Relaxed surfaces of Mg2LiZn3 (P63/mmc)

Miller indices refer to the conventional cell with roughly a = 5.2 Å, c = 8.5 Å. A slab's termination, or an adsorbate's site, needn't be the most stable one. Unless it was free, the lattice is the bulk crystal's, which may come from another functional.

A (0001) slab (8 Li, 16 Mg and 24 Zn atoms), relaxed in r2SCAN with the first 26 atoms held:
48
Lattice="5.1431 0 0 0 8.9081 0 0 0 31.3193" pbc="T T F"
Mg 0 2.969 11.41
Mg 2.572 7.423 11.41
Li 0 0 11.948
Li 2.572 4.454 11.948
Mg 2.572 1.485 12.486
Mg 0 5.939 12.486
Zn 0 1.501 14.073
Zn 1.272 3.704 14.073
Zn 3.871 3.704 14.073
Zn 2.572 5.955 14.073
Zn 1.3 8.158 14.073
Zn 3.844 8.158 14.073
Mg 2.572 1.485 15.66
Mg 0 5.939 15.66
Li 0 0 16.198
Li 2.572 4.454 16.198
Mg 0 2.969 16.736
Mg 2.572 7.423 16.736
Zn 1.3 0.75 18.323
Zn 3.844 0.75 18.323
Zn 2.572 2.953 18.323
Zn 1.272 5.204 18.323
Zn 3.871 5.204 18.323
Zn 0 7.408 18.323
Mg 0 2.969 19.909
Mg 2.572 7.423 19.909
Mg 0 5.913 7.33
Li 0 0.044 7.36
Li 2.572 4.357 7.357
Mg 2.572 7.367 8.318
Mg 0 3.028 8.415
Zn 1.298 0.767 9.716
Zn 3.845 0.767 9.716
Zn 0 7.443 9.73
Zn 2.572 2.956 9.801
Zn 1.29 5.205 9.818
Zn 3.853 5.205 9.818
Li 2.572 4.462 20.456
Li 0 8.896 20.506
Mg 2.572 1.482 20.89
Mg 0 5.932 21.188
Zn 2.572 5.951 22.545
Zn 1.284 3.677 22.575
Zn 3.859 3.677 22.575
Zn 1.31 8.159 22.634
Zn 3.833 8.159 22.634
Zn 0 1.486 22.704
Mg 2.572 1.485 23.858

A (11-22) slab (10 Li, 20 Mg and 30 Zn atoms), relaxed in r2SCAN:
60
Lattice="8.9081 0 0 0 9.9346 0 0 0 25.3206" pbc="T T F"
Zn 2.969 0.476 7.416
Li 4.531 2.565 7.684
Li 0.157 7.233 7.699
Mg 5.954 6.71 8.046
Mg 7.471 1.812 8.114
Zn 5.249 0.006 8.213
Zn 8.124 4.843 8.32
Zn 3.58 5.066 8.325
Zn 0.788 9.883 8.265
Mg 1.535 2.839 8.481
Mg 3.055 7.851 8.565
Zn 7.436 9.069 9.2
Zn 5.938 4.108 9.361
Mg 1.464 5.507 10.154
Mg 2.975 0.562 10.267
Zn 3.707 3.429 10.354
Zn 8.176 3.444 10.444
Zn 0.741 8.36 10.352
Zn 5.24 8.497 10.397
Li 0.028 0.958 10.49
Li 4.476 5.977 10.509
Mg 7.438 6.431 10.731
Mg 5.922 1.467 10.753
Zn 2.948 7.782 11.549
Zn 1.521 2.821 11.564
Mg 7.426 9.126 12.345
Mg 5.941 4.155 12.398
Zn 3.702 2.126 12.629
Zn 0.736 7.127 12.636
Zn 8.172 2.092 12.685
Li 0 4.609 12.66
Zn 5.206 7.093 12.692
Li 4.454 9.577 12.66
Mg 2.968 5.064 12.923
Mg 1.482 0.092 12.975
Zn 5.96 1.437 13.772
Zn 7.387 6.398 13.757
Mg 1.47 2.788 14.59
Mg 2.986 7.752 14.567
Li 4.432 3.242 14.811
Li 8.88 8.261 14.831
Zn 3.668 0.722 14.923
Zn 0.733 5.775 14.876
Zn 8.167 0.859 14.968
Zn 5.202 5.79 14.966
Mg 5.933 8.657 15.054
Mg 7.444 3.712 15.167
Zn 2.97 5.111 15.96
Zn 1.472 0.15 16.121
Mg 5.853 1.367 16.756
Mg 7.374 6.38 16.84
Zn 5.328 4.153 16.996
Zn 0.784 4.376 17.001
Zn 3.659 9.213 17.107
Zn 8.121 9.27 17.056
Mg 1.437 7.407 17.207
Mg 2.954 2.509 17.274
Li 8.751 1.986 17.622
Li 4.377 6.654 17.637
Zn 5.94 8.743 17.905

A (10-13) slab (10 Li, 20 Mg and 30 Zn atoms), relaxed in r2SCAN with the first 19 atoms held:
60
Lattice="5.1431 0 0 2.5716 15.8364 0 0 0 26.0651" pbc="T T F"
Zn 3.844 13.852 10.941
Zn 6.443 13.852 10.941
Mg 2.572 0.739 11.088
Zn 5.143 4.688 11.733
Li 2.572 8.32 11.941
Zn 5.143 11.953 12.149
Mg 5.143 0.064 12.794
Zn 1.3 2.788 12.941
Zn 3.844 2.788 12.941
Mg 2.572 5.526 13.081
Li 5.143 14.359 13.136
Mg 5.143 7.356 13.192
Zn 3.871 10.094 13.331
Zn 6.415 10.094 13.331
Mg 2.572 12.818 13.479
Zn 2.572 0.929 14.124
Li 5.143 4.562 14.332
Zn 2.572 8.194 14.539
Mg 5.143 12.143 15.184
Li 5.145 0.043 6.85
Zn 2.575 3.692 7.659
Li 2.571 6.208 7.883
Mg 5.143 7.765 8.245
Zn 3.852 10.322 8.29
Zn 6.433 10.321 8.288
Mg 2.572 12.986 8.327
Mg 5.143 4.482 8.521
Mg 5.143 14.931 8.485
Zn 1.316 1.74 8.553
Zn 3.825 1.736 8.555
Zn 2.569 8.428 9.356
Li 5.144 12.168 9.426
Zn 2.571 15.623 9.583
Mg 2.571 3.841 10.462
Zn 1.292 6.487 10.488
Zn 3.85 6.484 10.481
Li 5.143 2.279 10.696
Mg 5.144 9.316 10.784
Mg 2.573 11.143 10.848
Zn 3.837 14.855 15.312
Zn 6.449 14.855 15.314
Mg 5.142 1.746 15.398
Mg 2.571 3.563 15.482
Li 2.572 10.61 15.606
Zn 1.282 6.395 15.791
Zn 3.864 6.4 15.8
Mg 5.144 9.032 15.791
Zn 2.573 13.102 16.713
Li 2.571 0.689 16.842
Zn 5.146 4.447 16.918
Mg 2.572 8.411 17.744
Zn 3.878 11.19 17.752
Zn 6.409 11.188 17.753
Mg 5.144 13.754 17.768
Mg 2.572 15.748 17.866
Zn 1.284 2.541 17.965
Zn 3.861 2.54 17.962
Mg 2.572 5.104 18.028
Li 5.144 6.684 18.379
Zn 5.141 9.212 18.573

A (20-21) slab (10 Li, 20 Mg and 30 Zn atoms), relaxed in r2SCAN with the first 20 atoms held:
60
Lattice="5.1431 0 0 2.5716 17.5731 0 0 0 24.5961" pbc="T T F"
Li 5.143 16.444 10.391
Zn 2.572 5.418 10.556
Mg 2.572 11.436 10.614
Zn 3.844 14.198 10.579
Zn 6.443 14.198 10.579
Mg 5.143 6.949 10.973
Li 2.572 2.982 11.469
Mg 2.572 16.589 11.964
Mg 5.143 12.101 12.323
Zn 2.572 0.546 12.382
Zn 3.871 9.339 12.359
Zn 6.415 9.339 12.359
Li 2.572 7.093 12.546
Zn 1.272 4.847 12.733
Zn 3.871 4.847 12.733
Zn 2.572 13.64 12.71
Mg 5.143 2.085 12.768
Mg 5.143 15.171 13.127
Li 2.572 11.204 13.623
Mg 5.143 7.238 14.118
Li 5.144 4.122 6.786
Li 5.143 8.166 7.62
Mg 2.572 0.247 7.764
Zn 5.144 1.725 8.034
Mg 2.573 13.27 8.033
Zn 3.8 10.546 8.064
Zn 6.485 10.545 8.063
Zn 5.143 14.933 8.309
Mg 2.572 3.21 8.432
Zn 1.271 5.88 8.423
Zn 3.872 5.88 8.423
Mg 2.571 16.332 8.769
Li 5.144 12.427 9.151
Mg 2.571 8.349 9.631
Zn 1.258 1.124 10.227
Zn 3.886 1.122 10.227
Mg 5.143 3.861 10.154
Zn 5.143 9.839 10.158
Mg 2.572 2.76 14.466
Zn 2.572 8.77 14.534
Zn 3.861 17.53 14.511
Zn 6.427 17.533 14.511
Li 2.572 15.267 14.699
Zn 5.144 4.35 14.924
Mg 5.143 10.323 14.939
Zn 3.887 13.039 14.865
Zn 6.4 13.041 14.866
Mg 2.572 5.843 15.468
Li 5.144 1.752 15.933
Mg 5.144 15.415 16.318
Zn 1.256 8.306 16.664
Zn 3.887 8.306 16.665
Mg 2.572 10.961 16.705
Zn 2.571 16.799 16.768
Mg 2.572 0.906 17.037
Zn 1.342 3.644 17.013
Zn 3.802 3.645 17.013
Zn 5.142 12.444 17.069
Mg 2.571 13.91 17.335
Li 5.144 6.015 17.507

A (11-22) slab (10 Li, 20 Mg and 30 Zn atoms), relaxed in r2SCAN with the first 22 atoms held:
60
Lattice="8.9081 0 0 0 9.9346 0 0 0 24.4993" pbc="T T F"
Zn 5.955 1.46 10.739
Zn 7.408 6.427 10.739
Mg 1.485 2.818 11.56
Mg 2.969 7.785 11.56
Zn 8.158 0.802 11.827
Li 4.454 3.278 11.839
Zn 5.204 5.769 11.827
Li 0 8.245 11.839
Zn 3.704 0.787 11.851
Zn 0.75 5.755 11.851
Mg 7.423 3.739 12.118
Mg 5.939 8.706 12.118
Zn 1.501 0.129 12.939
Zn 2.953 5.096 12.939
Mg 5.939 1.486 13.76
Mg 7.423 6.454 13.76
Li 0 1.947 14.039
Zn 0.75 4.438 14.027
Li 4.454 6.914 14.039
Zn 3.704 9.405 14.027
Zn 5.204 4.423 14.051
Zn 8.158 9.391 14.051
Li 8.742 0.946 6.941
Li 4.621 5.914 6.941
Mg 2.966 0.431 7.242
Mg 1.488 5.398 7.242
Zn 3.62 3.544 7.517
Zn 7.993 3.683 7.481
Zn 0.834 8.512 7.517
Zn 5.369 8.65 7.481
Mg 5.836 1.598 7.731
Mg 7.527 6.565 7.731
Zn 1.415 2.732 8.467
Zn 3.039 7.699 8.467
Mg 5.911 4.204 9.352
Mg 7.451 9.172 9.352
Zn 8.114 2.08 9.528
Zn 5.248 7.047 9.528
Zn 3.647 2.131 9.631
Zn 0.807 7.098 9.631
Li 0.01 4.61 9.666
Li 4.444 9.577 9.666
Mg 1.46 0.125 9.927
Mg 2.994 5.092 9.927
Mg 2.988 2.396 14.242
Mg 1.467 7.363 14.242
Zn 7.421 3.804 15.219
Zn 5.942 8.772 15.219
Mg 1.548 0.207 15.989
Mg 2.906 5.175 15.989
Zn 0.783 2.981 16.188
Zn 3.672 7.948 16.188
Zn 5.251 3.032 16.277
Zn 8.111 8 16.277
Mg 7.463 1.133 16.396
Mg 5.9 6.1 16.396
Li 4.493 0.488 16.803
Li 8.869 5.455 16.803
Zn 2.975 2.626 17.089
Zn 1.479 7.593 17.089

A (30-32) slab (16 Li, 32 Mg and 48 Zn atoms), relaxed in r2SCAN with the first 36 atoms held:
96
Lattice="5.1431 0 0 0 27.0102 0 0 0 25.7105" pbc="T T F"
Zn 0 22.561 10.827
Zn 2.572 0.042 10.857
Mg 0 1.545 11.365
Mg 2.572 24.054 11.365
Zn 1.272 4.302 11.55
Zn 3.871 4.302 11.55
Li 2.572 6.555 11.542
Zn 1.272 8.809 11.535
Zn 3.871 8.809 11.535
Li 0 20.06 11.542
Mg 0 11.565 11.72
Mg 2.572 16.067 11.72
Zn 2.572 13.068 12.228
Zn 0 17.559 12.258
Mg 0 14.561 12.766
Mg 2.572 19.062 12.766
Li 2.572 10.567 12.944
Li 0 24.072 12.944
Zn 1.3 26.326 12.936
Zn 3.844 26.326 12.936
Zn 1.3 21.819 12.952
Zn 3.844 21.819 12.952
Mg 2.572 2.072 13.122
Mg 0 6.574 13.122
Zn 0 3.575 13.63
Zn 2.572 8.066 13.66
Mg 2.572 5.068 14.168
Mg 0 9.569 14.168
Li 0 1.074 14.346
Li 2.572 14.579 14.346
Zn 1.272 16.833 14.338
Zn 3.871 16.833 14.338
Zn 1.272 12.326 14.353
Zn 3.871 12.326 14.353
Mg 0 19.589 14.523
Mg 2.572 24.091 14.523
Li 0 8.035 6.707
Zn 1.25 5.667 7.337
Zn 3.893 5.667 7.337
Mg 2.572 3.073 7.384
Zn 1.346 10.368 7.371
Zn 3.797 10.368 7.371
Mg 2.572 13.102 7.556
Mg 0 17.672 7.627
Zn 0 14.74 7.959
Zn 2.572 19.11 8.01
Li 2.572 25.566 8.116
Mg 2.572 16.089 8.519
Mg 0 20.561 8.486
Li 0 12.162 8.598
Mg 2.572 8.045 8.714
Zn 1.315 23.21 8.747
Zn 3.828 23.21 8.747
Zn 1.241 0.915 8.77
Zn 3.902 0.915 8.77
Mg 0 3.579 8.977
Zn 2.572 5.1 9.445
Zn 0 9.506 9.39
Mg 0 6.59 9.906
Mg 2.572 11.042 9.977
Li 0 16.106 10.14
Mg 0 25.607 10.107
Li 2.572 2.586 10.184
Zn 1.288 13.84 10.158
Zn 3.855 13.84 10.158
Zn 1.315 18.341 10.157
Zn 3.828 18.341 10.157
Mg 2.572 21.051 10.294
Zn 0 25.574 15.03
Zn 2.572 21.139 15.104
Mg 2.572 0.092 15.579
Zn 1.314 2.821 15.73
Zn 3.83 2.821 15.73
Li 0 5.065 15.651
Zn 1.295 7.382 15.836
Zn 3.848 7.382 15.836
Mg 0 22.589 15.755
Mg 2.572 10.09 15.938
Li 2.572 18.491 15.907
Mg 0 14.569 15.979
Zn 0 11.582 16.479
Zn 2.572 15.932 16.545
Mg 2.572 12.994 16.874
Mg 0 17.564 16.954
Zn 1.227 20.28 17.14
Zn 3.916 20.28 17.14
Zn 1.293 24.949 17.133
Zn 3.85 24.949 17.133
Mg 0 0.574 17.338
Mg 2.572 5.063 17.349
Li 0 9.147 17.594
Zn 0 6.196 17.782
Li 2.572 22.615 17.756
Zn 2.572 2.036 17.862
Mg 0 3.443 18.252
Li 2.572 26.558 18.906

A (21-33) slab (16 Li, 32 Mg and 48 Zn atoms), relaxed in r2SCAN with the first 37 atoms held:
96
Lattice="9.9346 0 0 -1.3313 13.5421 0 0 0 26.1497" pbc="T T F"
Li 4.609 1.43 10.912
Zn 7.1 0.688 11.022
Mg 0.103 0.01 11.428
Zn 1.46 4.523 11.517
Zn 0.802 11.315 11.502
Mg 2.818 9.067 11.602
Li 8.245 10.577 11.635
Mg 3.739 12.087 11.669
Zn 6.427 3.089 11.753
Mg 7.785 7.602 11.843
Zn 5.755 9.839 11.769
Zn 0.787 6.924 12.249
Li 3.278 6.182 12.359
Zn 5.769 5.44 12.469
Zn 0.802 2.526 12.949
Mg 8.706 4.762 12.875
Mg 2.818 0.277 13.049
Zn 0.129 9.275 12.965
Li 8.245 1.787 13.083
Mg 3.739 3.297 13.116
Zn 5.755 1.049 13.216
Zn 5.096 7.842 13.201
Mg 6.454 12.354 13.29
Zn -0.544 11.677 13.696
Li 1.947 10.934 13.806
Zn 4.438 10.192 13.916
Mg 7.375 9.515 14.322
Zn 0.129 0.485 14.412
Zn -0.53 7.278 14.396
Mg 1.486 5.029 14.496
Li 6.914 6.54 14.53
Mg 2.407 8.05 14.564
Zn 3.765 12.594 14.648
Mg 6.454 3.564 14.737
Zn 4.423 5.801 14.663
Zn 9.391 2.887 15.143
Li 1.947 2.145 15.254
Li 0.985 10.032 6.905
Zn 3.841 10.653 7.334
Mg 5.486 8.338 7.385
Zn 8.504 9.148 7.518
Mg 6.519 11.339 7.487
Li 5.922 5.234 7.578
Mg 0.451 6.945 7.602
Zn 3.536 6.304 7.969
Li 0.93 1.166 8.198
Zn 8.655 4.57 8.21
Mg 1.608 4.161 8.525
Zn 2.735 8.641 8.525
Zn 3.672 2.005 8.63
Mg 4.094 13.15 8.669
Mg 6.578 2.51 8.788
Zn 7.742 7.057 8.764
Zn 8.429 0.267 8.861
Mg -0.802 11.662 8.969
Zn 2.091 11.024 9.258
Zn 7.089 9.421 9.622
Li 4.605 10.217 9.585
Mg 0.13 8.847 9.992
Zn 1.422 13.356 9.968
Mg 4.215 4.337 10.15
Zn 2.149 6.639 10.071
Zn 7.073 5.044 10.215
Li -0.344 5.845 10.194
Mg 5.104 7.304 10.246
Mg 9.176 2.817 10.384
Zn 6.422 11.872 10.365
Zn 2.076 2.162 10.678
Zn 4.499 1.465 15.442
Mg 7.391 0.723 15.695
Li 5.576 11.309 15.928
Zn 8.142 11.998 15.916
Mg 1.078 12.763 15.927
Zn 8.788 5.285 15.976
Mg 5.114 8.274 16.149
Mg 0.109 9.73 16.092
Zn 3.068 10.585 16.064
Zn 3.768 3.846 16.22
Zn 7.938 7.687 16.536
Zn 3.009 6.204 16.868
Mg 6.119 5.477 17.105
Zn 7.295 9.924 17.247
Zn 8.008 3.278 17.341
Mg 1.134 3.962 17.35
Mg 0.206 0.884 17.462
Zn 2.97 1.688 17.526
Li 0.452 6.993 17.45
Zn 2.614 8.546 17.545
Mg 3.833 13.18 17.65
Li 5.454 2.659 17.993
Zn 6.654 12.348 18.001
Zn 1.876 10.845 18.279
Mg 4.712 10.3 18.444
Zn 7.573 1.134 18.477
Li -0.785 11.344 18.688
Zn 1.244 13.156 18.718

A (30-31) slab (14 Li, 28 Mg and 42 Zn atoms), relaxed in r2SCAN with the first 33 atoms held:
84
Lattice="5.1431 0 0 2.5716 25.885 0 0 0 24.4652" pbc="T T F"
Zn 1.272 1.456 10.443
Zn 3.871 1.456 10.443
Zn 2.572 5.771 10.435
Mg 5.143 7.332 10.724
Li 5.143 25.119 10.816
Mg 2.572 17.021 10.909
Zn 5.143 18.581 11.198
Zn 3.844 22.896 11.19
Zn 6.443 22.896 11.19
Li 2.572 3.42 11.548
Mg 2.572 20.146 11.455
Mg 5.143 12.579 11.64
Zn 1.272 9.829 11.905
Zn 3.871 9.829 11.905
Zn 2.572 14.144 11.898
Mg 5.143 15.705 12.186
Li 2.572 7.606 12.279
Mg 2.572 25.393 12.372
Zn 2.572 1.069 12.66
Zn 1.272 5.384 12.652
Zn 3.871 5.384 12.652
Mg 5.143 2.634 12.918
Li 2.572 11.793 13.01
Mg 5.143 20.951 13.103
Zn 3.871 18.202 13.368
Zn 6.415 18.202 13.368
Zn 2.572 22.517 13.36
Mg 5.143 24.077 13.649
Li 2.572 15.979 13.741
Mg 5.143 7.881 13.834
Zn 2.572 9.441 14.123
Zn 3.871 13.757 14.115
Zn 6.415 13.757 14.115
Li 5.144 4.151 6.777
Li 5.146 8.259 7.274
Mg 2.57 13.385 7.298
Zn 1.345 10.665 7.529
Zn 3.799 10.663 7.529
Zn 5.143 14.936 7.47
Mg 2.573 16.43 7.798
Mg 2.573 0.374 8.07
Zn 5.145 1.867 8.22
Zn 1.268 6.038 8.272
Zn 3.874 6.038 8.269
Mg 2.572 3.385 8.494
Li 5.142 12.568 8.538
Mg 2.571 21.741 8.746
Zn 3.794 18.982 8.948
Zn 6.492 18.983 8.949
Zn 5.147 23.426 8.882
Li 5.143 16.808 9.242
Mg 2.573 24.862 9.211
Mg 2.571 8.597 9.253
Zn 5.145 10.109 9.671
Zn 3.862 14.521 9.754
Zn 6.424 14.52 9.752
Li 5.141 20.971 9.908
Mg 2.571 11.745 10.005
Mg 5.143 4.175 10.162
Mg 5.144 11.046 14.395
Mg 2.572 3.47 14.549
Li 2.572 20.126 14.647
Zn 1.281 0.686 14.802
Zn 3.862 0.686 14.803
Zn 5.142 5.104 14.875
Mg 2.572 6.622 15.308
Mg 5.143 16.246 15.346
Li 2.571 24.287 15.307
Zn 3.92 22.113 15.61
Zn 6.365 22.112 15.609
Zn 2.571 17.674 15.674
Mg 5.142 19.36 15.815
Li 5.144 2.645 16.017
Mg 2.571 11.836 16.096
Zn 1.254 9.183 16.282
Zn 3.89 9.183 16.28
Zn 5.142 13.369 16.346
Mg 2.571 14.837 16.497
Mg 5.141 24.662 16.762
Zn 1.343 4.559 17.016
Zn 3.799 4.558 17.017
Zn 5.142 0.268 17.089
Mg 2.573 1.82 17.247
Li 5.141 6.958 17.316

A (21-33) slab (16 Li, 32 Mg and 48 Zn atoms), relaxed in r2SCAN with the first 35 atoms held:
96
Lattice="9.9346 0 0 -1.3313 13.5421 0 0 0 25.9137" pbc="T T F"
Li 4.609 1.43 10.912
Zn 7.1 0.688 11.022
Mg 0.103 0.01 11.428
Zn 1.46 4.523 11.517
Zn 0.802 11.315 11.502
Mg 2.818 9.067 11.602
Li 8.245 10.577 11.635
Mg 3.739 12.087 11.669
Zn 6.427 3.089 11.753
Mg 7.785 7.602 11.843
Zn 5.755 9.839 11.769
Zn 0.787 6.924 12.249
Li 3.278 6.182 12.359
Zn 5.769 5.44 12.469
Zn 0.802 2.526 12.949
Mg 8.706 4.762 12.875
Mg 2.818 0.277 13.049
Zn 0.129 9.275 12.965
Li 8.245 1.787 13.083
Mg 3.739 3.297 13.116
Zn 5.755 1.049 13.216
Zn 5.096 7.842 13.201
Mg 6.454 12.354 13.29
Zn -0.544 11.677 13.696
Li 1.947 10.934 13.806
Zn 4.438 10.192 13.916
Mg 7.375 9.515 14.322
Zn 0.129 0.485 14.412
Zn -0.53 7.278 14.396
Mg 1.486 5.029 14.496
Li 6.914 6.54 14.53
Mg 2.407 8.05 14.564
Zn 3.765 12.594 14.648
Mg 6.454 3.564 14.737
Zn 4.423 5.801 14.663
Li 0.975 10.054 6.907
Zn 3.838 10.639 7.328
Mg 5.462 8.32 7.361
Li 5.867 5.218 7.521
Zn 8.482 9.176 7.524
Mg 6.525 11.303 7.461
Zn 9.045 2.431 7.648
Mg 0.463 6.965 7.616
Zn 3.478 6.268 7.933
Li 1.189 0.917 8.149
Zn 8.54 4.721 8.139
Mg 1.495 4.036 8.432
Zn 2.735 8.628 8.518
Zn 3.697 1.983 8.644
Zn 7.711 7.07 8.732
Mg 4.098 13.137 8.666
Zn 8.482 0.297 8.766
Mg 6.494 2.532 8.825
Mg -0.804 11.605 9.004
Zn 2.096 11.008 9.26
Zn 7.086 9.394 9.647
Li 4.613 10.213 9.579
Mg 0.131 8.832 10.009
Zn 1.449 13.33 10.013
Mg 4.151 4.342 10.117
Zn 2.131 6.604 10.053
Zn 7.04 5.063 10.228
Li -0.368 5.83 10.189
Mg 5.079 7.301 10.225
Zn 6.455 11.901 10.299
Mg 9.156 2.847 10.461
Zn 2.07 2.15 10.676
Li 1.936 2.131 15.202
Zn 9.341 2.925 15.171
Zn 4.485 1.457 15.464
Mg 7.349 0.722 15.692
Li 5.589 11.323 15.935
Zn 8.159 12.018 15.939
Zn 8.787 5.303 15.999
Zn 3.121 10.531 16.016
Mg 5.13 8.281 16.149
Mg 0.104 9.729 16.122
Mg 1.061 12.756 16.061
Zn 3.749 3.831 16.163
Zn 7.943 7.7 16.54
Zn 3.016 6.173 16.862
Mg 6.097 5.487 17.094
Zn 7.306 9.944 17.274
Mg 0.081 0.995 17.367
Zn 7.957 3.289 17.354
Mg 1.145 3.941 17.376
Zn 2.865 1.633 17.488
Li 0.453 6.986 17.483
Zn 2.625 8.522 17.527
Mg 3.724 13.174 17.693
Li 5.37 2.672 17.976
Zn 6.654 12.374 18.007
Zn 1.896 10.861 18.148
Mg 4.701 10.318 18.444
Zn 7.456 1.14 18.486
Li -0.663 11.588 18.595

A (30-32) slab (16 Li, 32 Mg and 48 Zn atoms), relaxed in r2SCAN with the first 36 atoms held:
96
Lattice="5.1431 0 0 0 27.0102 0 0 0 25.5329" pbc="T T F"
Zn 0 22.561 10.827
Zn 2.572 0.042 10.857
Mg 0 1.545 11.365
Mg 2.572 24.054 11.365
Zn 1.272 4.302 11.55
Zn 3.871 4.302 11.55
Li 2.572 6.555 11.542
Zn 1.272 8.809 11.535
Zn 3.871 8.809 11.535
Li 0 20.06 11.542
Mg 0 11.565 11.72
Mg 2.572 16.067 11.72
Zn 2.572 13.068 12.228
Zn 0 17.559 12.258
Mg 0 14.561 12.766
Mg 2.572 19.062 12.766
Li 2.572 10.567 12.944
Li 0 24.072 12.944
Zn 1.3 26.326 12.936
Zn 3.844 26.326 12.936
Zn 1.3 21.819 12.952
Zn 3.844 21.819 12.952
Mg 2.572 2.072 13.122
Mg 0 6.574 13.122
Zn 0 3.575 13.63
Zn 2.572 8.066 13.66
Mg 2.572 5.068 14.168
Mg 0 9.569 14.168
Li 0 1.074 14.346
Li 2.572 14.579 14.346
Zn 1.272 16.833 14.338
Zn 3.871 16.833 14.338
Zn 1.272 12.326 14.353
Zn 3.871 12.326 14.353
Mg 0 19.589 14.523
Mg 2.572 24.091 14.523
Li 0 8.035 6.718
Li 2.572 21.585 6.968
Zn 1.25 5.669 7.342
Zn 3.893 5.669 7.342
Mg 2.572 3.064 7.377
Zn 1.346 10.365 7.363
Zn 3.797 10.365 7.363
Mg 2.572 13.094 7.554
Mg 0 17.647 7.631
Zn 0 14.729 7.958
Zn 2.572 19.09 8.014
Li 2.572 25.557 8.141
Mg 2.572 16.081 8.52
Mg 0 20.544 8.533
Li 0 12.153 8.595
Mg 2.572 8.041 8.715
Zn 1.3 23.207 8.742
Zn 3.843 23.207 8.742
Zn 1.241 0.915 8.764
Zn 3.902 0.915 8.764
Mg 0 3.572 8.972
Zn 2.572 5.093 9.45
Zn 0 9.498 9.384
Mg 0 6.589 9.906
Mg 2.572 11.036 9.975
Li 0 16.093 10.148
Mg 0 25.607 10.117
Li 2.572 2.585 10.181
Zn 1.289 13.832 10.154
Zn 3.855 13.832 10.154
Zn 1.315 18.33 10.157
Zn 3.828 18.33 10.157
Mg 2.572 21.051 10.299
Zn 0 25.58 15.043
Zn 2.572 21.15 15.1
Mg 2.572 0.09 15.582
Zn 1.312 2.813 15.728
Zn 3.831 2.813 15.728
Li 0 5.055 15.658
Zn 1.295 7.384 15.835
Zn 3.849 7.384 15.835
Mg 0 22.598 15.761
Mg 2.572 10.09 15.936
Li 2.572 18.497 15.902
Mg 0 14.572 15.976
Zn 0 11.584 16.479
Zn 2.572 15.932 16.542
Mg 2.572 12.994 16.873
Mg 0 17.567 16.948
Zn 1.228 20.291 17.131
Zn 3.915 20.291 17.131
Zn 1.309 24.951 17.141
Zn 3.834 24.951 17.141
Mg 2.572 5.072 17.349
Mg 0 0.572 17.371
Li 0 9.148 17.595
Zn 0 6.187 17.775
Li 2.572 22.612 17.798
Zn 2.572 2.03 17.863
Mg 0 3.437 18.256

A (10-11) slab (12 Li, 24 Mg and 36 Zn atoms), relaxed in r2SCAN with the first 26 atoms held:
72
Lattice="9.9346 0 0 -2.6626 9.9356 0 0 0 26.1556" pbc="T T F"
Mg 0.513 0.137 11.105
Mg -0.818 5.105 11.105
Zn 2.791 2.065 11.691
Zn 2.119 4.575 11.691
Zn 1.46 7.033 11.691
Zn 0.787 9.543 11.691
Li 4.609 3.898 12.013
Li 3.278 8.865 12.013
Zn 7.759 0.762 12.334
Zn 7.1 3.22 12.334
Zn 6.427 5.73 12.334
Zn 5.769 8.187 12.334
Mg 0.103 2.69 12.92
Mg -1.229 7.658 12.92
Zn 2.133 0.572 13.642
Mg 5.07 1.359 13.578
Zn 0.802 5.539 13.642
Mg 3.739 6.326 13.578
Li 8.245 4.872 13.985
Li 6.914 9.84 13.985
Zn 5.755 4.204 14.328
Zn 4.423 9.172 14.328
Mg 2.818 3.417 14.393
Mg 1.486 8.385 14.393
Mg 7.785 2.086 15.05
Mg 6.454 7.054 15.05
Li 7.369 1.939 7.376
Li 6.065 6.979 7.404
Mg 0.535 8.127 7.387
Zn 5.323 0.133 7.753
Zn 4.784 2.604 7.814
Zn 4.11 5.115 7.807
Zn 3.352 7.514 7.751
Zn -0.147 1.239 8.423
Zn -0.847 3.815 8.42
Zn -1.363 6.218 8.404
Zn -2.056 8.841 8.404
Mg 2.756 0.825 8.974
Mg 1.466 5.631 8.972
Mg 5.108 9.334 9.415
Mg 6.464 4.419 9.452
Zn 3.477 3.601 9.709
Zn 2.164 8.564 9.748
Li 0.98 2.925 9.983
Li -0.346 7.896 10.073
Zn 8.317 2.225 10.298
Zn 7.017 7.21 10.265
Mg 5.502 1.471 10.429
Mg 4.172 6.447 10.442
Zn 0.761 1.571 15.601
Zn 0.119 3.988 15.589
Zn -0.565 6.524 15.598
Zn -1.231 8.969 15.611
Li 1.938 5.814 15.944
Li 3.26 0.902 15.95
Zn 5.799 0.234 16.316
Zn 3.792 7.658 16.306
Zn 5.115 2.713 16.386
Zn 4.438 5.177 16.367
Mg 7.356 4.631 16.861
Mg 5.989 9.588 16.935
Mg 0.86 8.216 17.469
Zn -0.538 2.532 17.609
Mg 2.485 3.335 17.616
Zn -1.946 7.445 17.594
Mg 1.375 0.41 18.2
Mg 0.054 5.304 18.207
Zn 4.206 0.982 18.286
Zn 2.779 6.222 18.285
Li 6.89 1.919 18.448
Li 5.555 6.728 18.45
Mg 3.378 8.885 18.908
